Relaxed structures: Fr2Na3I5

Films of Fr2Na3I5 with (010) faces were cut to different thicknesses. Each has the bulk's composition, and bare surfaces. Indices refer to the conventional cell of the ordered crystal (C2/m). The in-plane lattice was held at the bulk's, and all atoms relaxed.

The (010) surface of Fr2Na3I5 (C2/m), 4.9 Å film, relaxed in PBEsol:
20
Lattice="14.3473 0.0007 0 -2.0575 12.0984 0 0 0 15.4747" pbc="T T F"
Fr 3.964 1.817 5.809
Fr 8.326 10.282 5.809
I 7.174 0 5.871
I 0.47 2.836 6.614
I 11.82 9.264 6.614
I 9.21 5.11 7.229
I 3.08 6.99 7.229
Na 0 0 7.553
Na 12.095 3.899 7.717
Na 0.195 8.201 7.717
Na 8.397 2.152 7.757
Na 3.892 9.947 7.757
Na 6.145 6.05 7.922
I 11.283 0.941 8.246
I 1.007 11.158 8.246
I 5.675 3.214 8.861
I 6.615 8.885 8.861
I -1.029 6.049 9.604
Fr 2.181 4.232 9.666
Fr 10.109 7.867 9.666

The (010) surface of Fr2Na3I5 (C2/m), 4.9 Å film, relaxed in r2SCAN:
20
Lattice="14.6028 -0.0375 0 -2.1264 12.2545 0 0 0 15.4747" pbc="T T F"
Fr 4.031 1.846 5.77
Fr 8.445 10.371 5.77
I 7.301 -0.019 5.912
I 0.444 2.835 6.582
I 12.032 9.382 6.582
I 9.372 5.133 7.186
I 3.104 7.084 7.186
Na 0 0 7.575
Na 12.299 3.901 7.694
Na 0.177 8.316 7.694
Na 8.542 2.17 7.781
Na 3.935 10.047 7.781
Na 6.238 6.108 7.899
I 11.469 0.938 8.289
I 1.008 11.279 8.289
I 5.794 3.274 8.893
I 6.683 8.943 8.893
I -1.063 6.127 9.563
Fr 2.207 4.262 9.705
Fr 10.269 7.955 9.705

The (010) surface of Fr2Na3I5 (C2/m), 7.4 Å film, relaxed in PBEsol:
30
Lattice="14.3473 0.0007 0 -2.0575 12.0984 0 0 0 17.9494" pbc="T T F"
I -1.029 6.049 6.344
I 8.799 4.42 6.39
I 3.49 7.679 6.39
Fr 4.283 1.126 6.533
Fr 8.007 10.973 6.533
Na 12.275 3.328 6.643
Na 0.015 8.771 6.643
I 0.742 2.047 6.687
I 11.548 10.052 6.687
Na 6.145 6.05 6.95
Na 0 0 8.975
I 7.174 0 8.975
I 11.232 1.571 8.975
Na 8.287 2.933 8.975
I 5.175 3.888 8.975
Fr 1.563 5.108 8.975
Fr 10.726 6.991 8.975
I 7.115 8.212 8.975
Na 4.003 9.166 8.975
I 1.058 10.529 8.975
Na 6.145 6.05 11
I 0.742 2.047 11.263
Na 12.275 3.328 11.306
Na 0.015 8.771 11.306
I 11.548 10.052 11.263
Fr 4.283 1.126 11.417
Fr 8.007 10.973 11.417
I 8.799 4.42 11.559
I -1.029 6.049 11.605
I 3.49 7.679 11.559

The (010) surface of Fr2Na3I5 (C2/m), 7.4 Å film, relaxed in r2SCAN:
30
Lattice="14.6028 -0.0375 0 -2.1264 12.2545 0 0 0 17.9494" pbc="T T F"
I 8.727 4.347 6.291
I 3.749 7.87 6.291
Fr 4.548 1.093 6.429
I -1.063 6.127 6.369
Fr 7.928 11.124 6.429
I 0.955 2.023 6.699
Na 12.821 3.234 6.665
Na -0.345 8.983 6.665
I 11.522 10.194 6.699
Na 6.238 6.108 6.943
Na 0 0 8.975
I 7.301 -0.019 8.975
I 11.457 1.671 8.975
Na 8.39 2.967 8.975
I 5.246 3.921 8.975
Fr 1.705 5.316 8.975
Fr 10.772 6.901 8.975
I 7.231 8.296 8.975
Na 4.086 9.25 8.975
I 1.019 10.546 8.975
Na 6.238 6.108 11.006
I 0.955 2.023 11.25
Na 12.821 3.234 11.284
Na -0.345 8.983 11.284
I 11.522 10.194 11.25
Fr 4.548 1.093 11.521
Fr 7.928 11.124 11.521
I -1.063 6.127 11.581
I 8.727 4.347 11.659
I 3.749 7.87 11.659

The (010) surface of Fr2Na3I5 (C2/m), 9.9 Å film, relaxed in PBEsol:
40
Lattice="14.3473 0.0007 0 -2.0575 12.0984 0 0 0 20.4241" pbc="T T F"
I -1.029 6.049 6.199
I 8.816 4.454 6.432
I 3.474 7.645 6.432
I 0.684 2.075 6.598
Na 12.178 3.345 6.58
Na 0.112 8.755 6.58
I 11.606 10.025 6.598
Fr 4.284 1.278 6.688
Fr 8.006 10.821 6.688
Na 6.145 6.05 7.179
Fr 1.593 5.101 8.732
Fr 10.697 6.998 8.732
Na 0 0 8.798
I 7.174 0 8.853
I 11.298 1.546 8.925
I 0.992 10.553 8.925
Na 8.294 2.902 8.977
Na 3.996 9.197 8.977
I 5.244 3.952 9.217
I 7.046 8.147 9.217
I 0.901 2.098 11.207
I 11.388 10.001 11.207
Na 12.198 3.148 11.447
Na 0.091 8.951 11.447
I 9.194 4.505 11.5
I 3.095 7.595 11.5
I -1.029 6.049 11.571
Na 6.145 6.05 11.626
Fr 4.552 0.949 11.692
Fr 7.738 11.15 11.692
Na 0 0 13.245
Fr 1.861 4.772 13.736
Fr 10.429 7.327 13.736
Na 8.314 2.706 13.844
I 5.461 3.975 13.826
I 6.829 8.124 13.826
Na 3.975 9.393 13.844
I 11.676 1.597 13.992
I 0.614 10.503 13.992
I 7.174 0 14.225
